Relaxed structures from a DFT study of the bcc Ta(110) / hcp Ru(0001) junction

They can include metastable forms and reference structures, such as a clean host or a free molecule. Learned potentials proposed many of the starting structures, and made any amorphous part.

The stack (Ru55Ta45), relaxed in r2SCAN under constraints:
100
Lattice="4.6788 0 0 -2.3394 14.8725 0 0 0 34" pbc="T T F"
Ta 2.339 0 6.5
Ta 0 1.653 6.5
Ta 2.339 3.305 6.5
Ta 0 4.957 6.5
Ta 2.339 6.61 6.5
Ta 0 8.262 6.5
Ta 2.339 9.915 6.5
Ta 0 11.567 6.5
Ta 2.339 13.22 6.5
Ta 0 0 8.836
Ta 2.339 1.653 8.836
Ta 0 3.305 8.836
Ta 2.339 4.957 8.836
Ta 0 6.61 8.836
Ta 2.339 8.262 8.836
Ta 0 9.915 8.836
Ta 2.339 11.567 8.836
Ta 0 13.22 8.836
Ta -0.006 4.944 11.143
Ta 2.333 6.62 11.143
Ta -0.003 1.655 11.171
Ta 2.336 3.294 11.16
Ta -0.005 8.271 11.159
Ta 2.335 9.912 11.169
Ta -0.003 11.568 11.167
Ta 2.335 13.22 11.172
Ta -0.002 14.871 11.169
Ta 2.302 5 13.446
Ta -0.037 6.569 13.446
Ta 0.032 0.016 13.486
Ta 2.351 1.701 13.516
Ta -0.019 3.351 13.492
Ta 2.319 8.219 13.49
Ta 0.009 9.868 13.514
Ta 2.369 11.554 13.485
Ta 0.038 13.221 13.491
Ru -0.061 4.96 15.579
Ru 2.277 6.61 15.579
Ta 2.452 0.029 15.822
Ta 0.035 1.681 15.781
Ta 2.231 3.485 15.777
Ta -0.113 8.086 15.776
Ta 2.364 9.883 15.776
Ta 0.108 11.535 15.821
Ta 2.479 13.218 15.806
Ru 1.554 5.112 17.924
Ru -0.788 6.472 17.926
Ru 3.81 1.036 18.113
Ru 1.523 2.342 18.084
Ta 3.966 3.775 18.058
Ta 1.628 7.81 18.056
Ru -0.812 9.245 18.079
Ru 1.474 10.551 18.113
Ru -0.95 11.878 18.094
Ru 1.387 13.228 18.071
Ru -0.954 14.582 18.09
Ru 0.689 1.057 20.248
Ru 3.053 2.407 20.243
Ru 0.755 3.773 20.198
Ru 3.067 5.145 20.184
Ru 0.727 6.441 20.182
Ru 3.095 7.815 20.197
Ru 0.714 9.18 20.241
Ru -1.65 10.529 20.248
Ru -1.681 13.23 20.243
Ru 0.668 11.881 20.258
Ru 0.668 14.579 20.258
Ru 3.835 3.779 22.324
Ru 1.496 7.807 22.323
Ru 3.822 1.061 22.369
Ru 1.477 2.415 22.372
Ru 1.499 5.121 22.375
Ru -0.841 6.464 22.375
Ru -0.862 9.17 22.372
Ru 1.483 10.524 22.368
Ru -0.877 11.878 22.356
Ru 1.462 13.229 22.365
Ru -0.877 14.579 22.357
Ru 0.699 1.06 24.488
Ru 3.038 2.412 24.488
Ru 0.699 3.764 24.488
Ru 3.038 5.116 24.488
Ru 0.699 6.469 24.488
Ru 3.038 7.821 24.488
Ru 0.699 9.173 24.488
Ru -1.641 10.525 24.488
Ru 0.699 11.877 24.488
Ru -1.641 13.229 24.488
Ru 0.699 14.581 24.488
Ru 3.818 1.06 26.62
Ru 1.478 2.412 26.62
Ru 3.818 3.764 26.62
Ru 1.478 5.116 26.62
Ru -0.861 6.469 26.62
Ru 1.478 7.821 26.62
Ru -0.861 9.173 26.62
Ru 1.478 10.525 26.62
Ru -0.861 11.877 26.62
Ru 1.478 13.229 26.62
Ru -0.861 14.581 26.62

The stack (Ru55Ta45), relaxed in r2SCAN under constraints:
100
Lattice="4.6788 0 0 -2.3394 14.8725 0 0 0 34" pbc="T T F"
Ta 2.339 0 6.5
Ta 0 1.653 6.5
Ta 2.339 3.305 6.5
Ta 0 4.957 6.5
Ta 2.339 6.61 6.5
Ta 0 8.262 6.5
Ta 2.339 9.915 6.5
Ta 0 11.567 6.5
Ta 2.339 13.22 6.5
Ta 0 0 8.836
Ta 2.339 1.653 8.836
Ta 0 3.305 8.836
Ta 2.339 4.957 8.836
Ta 0 6.61 8.836
Ta 2.339 8.262 8.836
Ta 0 9.915 8.836
Ta 2.339 11.567 8.836
Ta 0 13.22 8.836
Ta 2.338 3.288 11.133
Ta 0.005 14.859 11.145
Ta -0.001 1.631 11.154
Ta 0.001 4.943 11.157
Ta 2.338 6.621 11.156
Ta 0 8.289 11.164
Ta 2.343 9.945 11.188
Ta 0.005 11.577 11.165
Ta 2.346 13.218 11.171
Ta 2.36 1.605 13.427
Ta 2.328 4.884 13.447
Ta -0.02 6.599 13.416
Ta 0.006 3.219 13.479
Ta 2.32 8.283 13.476
Ta -0.007 9.999 13.524
Ta 0.016 13.262 13.463
Ta 0.022 0 13.57
Ta 2.343 11.659 13.57
Ru 0.041 1.642 15.66
Ta -0.067 4.878 15.694
Ta 2.278 6.528 15.715
Ta -0.041 8.221 15.734
Ru 2.361 13.302 15.682
Ta 2.339 3.171 15.822
Ta 2.307 9.924 15.821
Ta 2.436 0.054 15.888
Ta 0.019 11.756 15.896
Ru 0.866 0.262 17.995
Ru 3.287 1.64 18.02
Ru 0.905 2.937 17.993
Ru 1.091 8.471 18.042
Ru 3.285 4.366 18.054
Ta 1.042 5.61 18.131
Ru -1.24 9.886 18.071
Ru -1.385 12.501 18.116
Ru 0.984 13.742 18.064
Ta 3.409 7.205 18.161
Ru 1.064 11.066 18.172
Ru 2.515 0.296 20.164
Ru 0.185 1.635 20.204
Ru 2.515 2.993 20.163
Ru 0.186 4.315 20.238
Ru 0.208 12.474 20.238
Ru -2.136 13.829 20.22
Ru 2.575 5.701 20.281
Ru 0.258 7.079 20.278
Ru 2.57 8.45 20.311
Ru 0.247 9.743 20.27
Ru 2.586 11.138 20.281
Ru 3.32 1.647 22.348
Ru 0.982 0.303 22.352
Ru 0.993 2.985 22.366
Ru 3.323 4.338 22.403
Ru 0.985 5.69 22.375
Ru 3.336 7.062 22.387
Ru 1.002 8.417 22.423
Ru -1.325 9.778 22.39
Ru 0.998 11.124 22.374
Ru -1.346 12.486 22.375
Ru 0.98 13.829 22.353
Ru 2.549 0.297 24.503
Ru 0.209 1.649 24.503
Ru 2.549 3.002 24.503
Ru 0.209 4.354 24.503
Ru 2.549 5.706 24.503
Ru 0.209 7.058 24.503
Ru 2.549 8.41 24.503
Ru 0.209 9.762 24.503
Ru 2.549 11.114 24.503
Ru 0.209 12.466 24.503
Ru -2.13 13.818 24.503
Ru 0.988 0.297 26.635
Ru 3.328 1.649 26.635
Ru 0.988 3.002 26.635
Ru 3.328 4.354 26.635
Ru 0.988 5.706 26.635
Ru 3.328 7.058 26.635
Ru 0.988 8.41 26.635
Ru -1.351 9.762 26.635
Ru 0.988 11.114 26.635
Ru -1.351 12.466 26.635
Ru 0.988 13.818 26.635

The stack (Ru55Ta45), relaxed in r2SCAN under constraints:
100
Lattice="4.6788 0 0 -2.3394 14.8725 0 0 0 34" pbc="T T F"
Ta 2.339 0 6.5
Ta 0 1.653 6.5
Ta 2.339 3.305 6.5
Ta 0 4.957 6.5
Ta 2.339 6.61 6.5
Ta 0 8.262 6.5
Ta 2.339 9.915 6.5
Ta 0 11.567 6.5
Ta 2.339 13.22 6.5
Ta 0 0 8.836
Ta 2.339 1.653 8.836
Ta 0 3.305 8.836
Ta 2.339 4.957 8.836
Ta 0 6.61 8.836
Ta 2.339 8.262 8.836
Ta 0 9.915 8.836
Ta 2.339 11.567 8.836
Ta 0 13.22 8.836
Ta -0.011 11.573 11.141
Ta -0.022 14.869 11.137
Ta -0.016 1.662 11.154
Ta 2.338 3.325 11.164
Ta 0.011 4.961 11.187
Ta 2.359 6.609 11.185
Ta 0.013 8.246 11.164
Ta 2.344 9.907 11.151
Ta 2.317 13.223 11.159
Ta 2.307 1.65 13.388
Ta 0.019 9.935 13.395
Ta 4.638 0.018 13.483
Ta -0.014 3.266 13.534
Ta 2.353 4.932 13.531
Ta 0.023 6.631 13.527
Ta 2.371 8.305 13.521
Ta 2.332 11.556 13.494
Ta -0.031 13.22 13.496
Ru -0.067 1.591 15.615
Ru 2.392 10.008 15.597
Ta 2.258 0.053 15.738
Ta 2.34 3.171 15.835
Ta -0.016 4.951 15.839
Ta 2.354 6.614 15.823
Ta 0.129 8.403 15.783
Ta 0 11.512 15.813
Ta 2.282 13.231 15.815
Ru -1.363 11.908 18.046
Ru 0.978 13.218 18.036
Ru -1.344 14.596 18.008
Ta 3.418 1.112 18.124
Ru 1.054 2.491 18.05
Ru 3.423 3.867 18.138
Ru 1.12 5.131 18.123
Ru 3.441 6.482 18.095
Ru 1.051 7.741 18.145
Ta -1.374 9.21 18.064
Ru 0.963 10.513 18.057
Ru 0.285 1.086 20.231
Ru 0.263 9.177 20.222
Ru 2.573 10.548 20.242
Ru 0.232 11.877 20.193
Ru 2.57 13.25 20.188
Ru 0.23 14.58 20.233
Ru 2.598 2.445 20.254
Ru 0.286 3.768 20.254
Ru 2.632 5.141 20.289
Ru 0.281 6.479 20.278
Ru 2.609 7.825 20.293
Ru 3.374 1.069 22.349
Ru 1.03 2.425 22.396
Ru 3.393 3.777 22.392
Ru 1.048 5.126 22.371
Ru 3.394 6.484 22.395
Ru 1.029 7.836 22.403
Ru -1.303 9.197 22.355
Ru 1.018 10.542 22.384
Ru -1.305 11.9 22.374
Ru 1.035 13.235 22.366
Ru -1.322 14.59 22.384
Ru 0.254 1.075 24.507
Ru 2.594 2.427 24.507
Ru 0.254 3.779 24.507
Ru 2.594 5.131 24.507
Ru 0.254 6.483 24.507
Ru 2.594 7.835 24.507
Ru 0.254 9.187 24.507
Ru 2.594 10.54 24.507
Ru 0.254 11.892 24.507
Ru 2.594 13.244 24.507
Ru 0.254 14.596 24.507
Ru 3.373 1.075 26.638
Ru 1.033 2.427 26.638
Ru 3.373 3.779 26.638
Ru 1.033 5.131 26.638
Ru 3.373 6.483 26.638
Ru 1.033 7.835 26.638
Ru -1.306 9.187 26.638
Ru 1.033 10.54 26.638
Ru -1.306 11.892 26.638
Ru 1.033 13.244 26.638
Ru -1.306 14.596 26.638

One of the parted halves (Ru55), relaxed in r2SCAN with the first 22 atoms held:
55
Lattice="4.6788 0 0 -2.3394 14.8725 0 0 0 34" pbc="T T F"
Ru 0.254 1.075 24.507
Ru 2.594 2.427 24.507
Ru 0.254 3.779 24.507
Ru 2.594 5.131 24.507
Ru 0.254 6.483 24.507
Ru 2.594 7.835 24.507
Ru 0.254 9.187 24.507
Ru 2.594 10.54 24.507
Ru 0.254 11.892 24.507
Ru 2.594 13.244 24.507
Ru 0.254 14.596 24.507
Ru 3.373 1.075 26.638
Ru 1.033 2.427 26.638
Ru 3.373 3.779 26.638
Ru 1.033 5.131 26.638
Ru 3.373 6.483 26.638
Ru 1.033 7.835 26.638
Ru -1.306 9.187 26.638
Ru 1.033 10.54 26.638
Ru -1.306 11.892 26.638
Ru 1.033 13.244 26.638
Ru -1.306 14.596 26.638
Ru 3.376 1.076 18.171
Ru 1.033 2.429 18.171
Ru 3.375 3.781 18.171
Ru 1.033 5.132 18.171
Ru 3.375 6.483 18.17
Ru 1.033 7.838 18.171
Ru -1.305 9.188 18.17
Ru 1.034 10.541 18.171
Ru -1.305 11.891 18.171
Ru 1.035 13.246 18.171
Ru -1.306 14.595 18.171
Ru 0.255 1.076 20.222
Ru 2.595 2.428 20.222
Ru 0.255 3.78 20.221
Ru 2.594 5.132 20.222
Ru 0.254 6.484 20.221
Ru 2.594 7.836 20.222
Ru 0.255 9.188 20.222
Ru 2.595 10.54 20.222
Ru 0.255 11.893 20.222
Ru 2.595 13.244 20.222
Ru 0.255 14.596 20.222
Ru 3.376 1.078 22.372
Ru 1.037 2.43 22.372
Ru 3.376 3.782 22.372
Ru 1.037 5.134 22.372
Ru 3.376 6.486 22.372
Ru 1.036 7.838 22.372
Ru -1.303 9.19 22.372
Ru 1.037 10.542 22.372
Ru -1.303 11.894 22.372
Ru 1.037 13.246 22.372
Ru -1.302 14.598 22.372
